Relaxed structures from a DFT study of the step O-H* + SiHCl3 → O-SiHCl2* + HCl on amorphous SiO2 with 4.1 OH per nm²

They can include metastable forms, forms that only their symmetry keeps from distorting, and reference structures, such as a clean host or a free molecule. Many lattices were held, and may come from another functional. Learned potentials proposed many of the starting structures, and made any amorphous part.

A slab (2 Cl, 12 H, 60 O and 30 Si atoms), relaxed in r2SCAN+rVV10 with the first 34 atoms held:
104
Lattice="12.0481 0 0 -0.1842 12.0409 0 0 0 22" pbc="T T F"
H 6.495 8.504 4.75
H 5.891 4.253 4.939
H 1.397 2.37 4.971
H 11.44 11.547 4.986
O 0.269 11.59 5.368
O 0.771 2.226 5.683
O 8.161 3.645 5.842
H 10.634 4.226 5.962
Si 6.606 3.958 6.186
Si 6.571 8.685 6.199
Si 0.771 0.764 6.404
O 7.192 10.182 6.494
H 2.94 4.14 6.634
Si 9.444 3.98 6.777
O 7.549 7.546 6.842
O 5.076 8.57 6.836
O 5.941 2.668 6.898
O 2.237 0.405 6.96
O 6.488 5.182 7.231
O 9.145 0.083 7.454
O 11.695 0.874 7.534
O 9.067 5.368 7.56
O 3.884 10.753 7.625
O 9.703 2.679 7.701
Si 7.654 6.183 7.718
Si 7.948 10.878 7.75
Si 3.326 0.06 8.096
Si 10.2 1.178 8.051
Si 4.285 9.267 8.062
O 8.806 9.659 8.397
O 2.968 8.441 8.585
O 6.863 11.426 8.851
O 5.329 9.28 9.312
O 2.308 11.819 9.435
Si 3.017 4.296 8.081
O 3.012 5.892 8.21
O 4.473 1.164 8.412
Si 5.368 2.515 8.422
O 4.387 3.748 8.741
O 1.808 3.597 8.91
O 7.32 6.42 9.286
Si 2.854 7.02 9.325
O 6.532 2.618 9.565
O 10.357 1.094 9.652
O 1.412 6.79 10.036
Si 9.202 9.467 9.96
O 10.695 9.986 10.221
O 11.733 3.281 10.313
O 4.138 7.028 10.33
Si 1.303 3.316 10.427
O 9.048 3.18 10.526
O 9.007 7.955 10.462
Si 7.114 11.488 10.455
Si 10.457 2.363 10.665
Si 7.657 7.082 10.716
Si 4.964 8.403 10.663
O 7.977 0.857 10.79
Si 7.615 2.431 10.765
Si 2.015 0.286 10.891
O 8.188 10.358 10.852
O 1.955 1.92 10.971
O 0.335 11.792 11.123
O 6.412 8.003 11.241
O 1.698 4.577 11.405
Si 1.184 6.127 11.504
Si 11.439 10.562 11.533
O 5.87 11.321 11.475
O 3.967 9.261 11.597
O 7.939 6.044 11.916
O 2.769 11.633 12.02
O 11.718 6.154 12.103
O 0.255 9.312 12.078
O 10.728 1.815 12.156
O 7.149 2.755 12.279
O 1.975 7.174 12.479
O 10.353 11.193 12.59
Si 3.377 10.285 12.706
Si 1.181 8.464 13.113
Si 5.964 11.274 13.129
Si 10.298 0.656 13.192
H 8.014 10.37 13.215
Si 8.239 6.456 13.476
O 9.693 7.21 13.485
O 8.771 0.942 13.589
Si 7.399 1.854 13.637
Si 11.189 6.635 13.586
O 2.284 9.514 13.633
O 7.139 10.249 13.603
O 6.249 0.723 13.703
O 4.579 10.683 13.688
H 7.019 8.32 13.898
O 7.099 7.379 14.118
O 0.141 7.794 14.164
O 8.377 5.102 14.368
O 11.259 0.74 14.494
Cl 1.247 2.926 14.57
O 11.101 5.371 14.604
H 11.84 4.756 14.705
H 9.287 4.948 14.682
H 7.566 3.703 14.825
O 7.32 2.762 14.942
Si -0.022 1.651 15.57
H 0.776 0.817 16.467
Cl 10.7 2.764 16.626

A slab (2 Cl, 12 H, 60 O and 30 Si atoms), relaxed in rev-vdW-DF2 with the first 34 atoms held:
104
Lattice="12.0481 0 0 -0.1842 12.0409 0 0 0 22" pbc="T T F"
H 6.495 8.504 4.75
H 5.891 4.253 4.939
H 1.397 2.37 4.971
H 11.44 11.547 4.986
O 0.269 11.59 5.368
O 0.771 2.226 5.683
O 8.161 3.645 5.842
H 10.634 4.226 5.962
Si 6.606 3.958 6.186
Si 6.571 8.685 6.199
Si 0.771 0.764 6.404
O 7.192 10.182 6.494
H 2.94 4.14 6.634
Si 9.444 3.98 6.777
O 7.549 7.546 6.842
O 5.076 8.57 6.836
O 5.941 2.668 6.898
O 2.237 0.405 6.96
O 6.488 5.182 7.231
O 9.145 0.083 7.454
O 11.695 0.874 7.534
O 9.067 5.368 7.56
O 3.884 10.753 7.625
O 9.703 2.679 7.701
Si 7.654 6.183 7.718
Si 7.948 10.878 7.75
Si 3.326 0.06 8.096
Si 10.2 1.178 8.051
Si 4.285 9.267 8.062
O 8.806 9.659 8.397
O 2.968 8.441 8.585
O 6.863 11.426 8.851
O 5.329 9.28 9.312
O 2.308 11.819 9.435
Si 3.002 4.293 8.083
O 2.949 5.9 8.199
O 4.477 1.168 8.432
Si 5.37 2.53 8.439
O 4.391 3.779 8.764
O 1.795 3.564 8.91
O 7.311 6.403 9.301
Si 2.832 7.021 9.342
O 6.536 2.636 9.59
O 10.358 1.093 9.668
Si 9.216 9.454 9.967
O 1.385 6.818 10.08
O 10.719 9.984 10.224
O 11.734 3.302 10.342
O 4.141 6.999 10.335
Si 1.314 3.314 10.452
O 9.036 7.928 10.473
Si 7.114 11.482 10.47
O 9.046 3.204 10.566
Si 10.457 2.366 10.695
Si 7.666 7.063 10.74
Si 4.963 8.391 10.673
O 7.98 0.858 10.833
Si 7.608 2.443 10.81
Si 2.037 0.281 10.916
O 8.194 10.343 10.874
O 1.984 1.922 11.013
O 0.346 11.791 11.169
O 6.421 8.005 11.266
O 1.727 4.579 11.433
O 5.866 11.305 11.505
Si 1.18 6.128 11.555
O 3.947 9.236 11.618
Si 11.44 10.552 11.568
O 7.936 6.025 11.96
O 0.243 9.285 12.124
O 2.807 11.638 12.054
O 10.745 1.82 12.198
O 11.705 6.135 12.166
O 7.129 2.771 12.332
O 1.986 7.16 12.551
O 10.333 11.18 12.627
Si 3.39 10.27 12.749
Si 10.307 0.658 13.243
Si 1.179 8.456 13.184
H 8.064 10.351 13.222
Si 5.989 11.255 13.171
Si 8.211 6.459 13.536
O 9.674 7.228 13.554
O 7.19 10.237 13.642
O 8.78 0.965 13.666
Si 7.385 1.867 13.704
Si 11.173 6.628 13.66
O 2.279 9.527 13.702
O 4.609 10.632 13.744
O 6.24 0.713 13.759
H 7.008 8.346 13.957
O 7.05 7.387 14.165
O 0.137 7.788 14.253
O 11.299 0.713 14.54
O 8.355 5.104 14.45
Cl 1.266 2.954 14.635
O 11.07 5.352 14.686
H 11.809 4.716 14.762
H 9.282 4.957 14.755
H 7.54 3.725 14.907
O 7.273 2.776 15.021
Si 0.04 1.61 15.634
H 0.885 0.75 16.48
Cl 10.764 2.673 16.769

A slab (2 Cl, 12 H, 60 O and 30 Si atoms), relaxed in PBEsol with the first 34 atoms held:
104
Lattice="12.0481 0 0 -0.1842 12.0409 0 0 0 22" pbc="T T F"
H 6.495 8.504 4.75
H 5.891 4.253 4.939
H 1.397 2.37 4.971
H 11.44 11.547 4.986
O 0.269 11.59 5.368
O 0.771 2.226 5.683
O 8.161 3.645 5.842
H 10.634 4.226 5.962
Si 6.606 3.958 6.186
Si 6.571 8.685 6.199
Si 0.771 0.764 6.404
O 7.192 10.182 6.494
H 2.94 4.14 6.634
Si 9.444 3.98 6.777
O 7.549 7.546 6.842
O 5.076 8.57 6.836
O 5.941 2.668 6.898
O 2.237 0.405 6.96
O 6.488 5.182 7.231
O 9.145 0.083 7.454
O 11.695 0.874 7.534
O 9.067 5.368 7.56
O 3.884 10.753 7.625
O 9.703 2.679 7.701
Si 7.654 6.183 7.718
Si 7.948 10.878 7.75
Si 3.326 0.06 8.096
Si 10.2 1.178 8.051
Si 4.285 9.267 8.062
O 8.806 9.659 8.397
O 2.968 8.441 8.585
O 6.863 11.426 8.851
O 5.329 9.28 9.312
O 2.308 11.819 9.435
Si 3.01 4.293 8.092
O 2.97 5.899 8.205
O 4.474 1.169 8.414
Si 5.37 2.525 8.431
O 4.396 3.772 8.764
O 1.803 3.575 8.921
O 7.321 6.401 9.299
Si 2.84 7.02 9.342
O 6.536 2.615 9.577
O 10.367 1.09 9.662
Si 9.203 9.46 9.97
O 1.394 6.802 10.072
O 10.702 9.983 10.25
O 11.733 3.299 10.337
O 4.137 7.008 10.342
Si 1.31 3.312 10.452
O 9.027 7.935 10.464
Si 7.113 11.482 10.467
O 9.049 3.193 10.55
Si 10.459 2.361 10.684
Si 7.664 7.071 10.734
Si 4.961 8.395 10.667
O 8 0.849 10.809
Si 7.616 2.426 10.785
Si 2.026 0.276 10.909
O 8.179 10.338 10.88
O 1.965 1.914 11.008
O 0.343 11.775 11.157
O 6.415 8 11.255
O 1.726 4.57 11.435
O 5.865 11.335 11.502
Si 1.196 6.122 11.55
O 3.965 9.246 11.62
Si 11.434 10.552 11.582
O 7.945 6.049 11.96
O 2.793 11.633 12.043
O 0.23 9.286 12.145
O 10.748 1.819 12.184
O 11.73 6.122 12.174
O 7.12 2.758 12.295
O 2.002 7.165 12.528
O 10.352 11.194 12.649
Si 3.389 10.276 12.739
Si 10.304 0.674 13.238
Si 1.188 8.448 13.171
H 8.034 10.38 13.198
Si 5.976 11.282 13.165
Si 8.236 6.5 13.525
O 9.709 7.241 13.532
O 8.769 0.96 13.632
O 7.165 10.251 13.629
Si 7.391 1.879 13.675
Si 11.195 6.623 13.658
O 2.29 9.517 13.686
O 4.593 10.67 13.737
O 6.241 0.733 13.768
H 7.061 8.417 13.929
O 7.103 7.456 14.148
O 0.172 7.765 14.254
O 8.369 5.153 14.45
O 11.265 0.773 14.55
H 9.311 5.02 14.738
O 11.044 5.36 14.689
H 7.607 3.776 14.814
H 11.767 4.705 14.813
O 7.32 2.828 14.959
Cl 1.164 3.029 14.971
Si 11.943 1.6 15.76
H 0.706 0.693 16.599
Cl 10.541 2.557 16.872
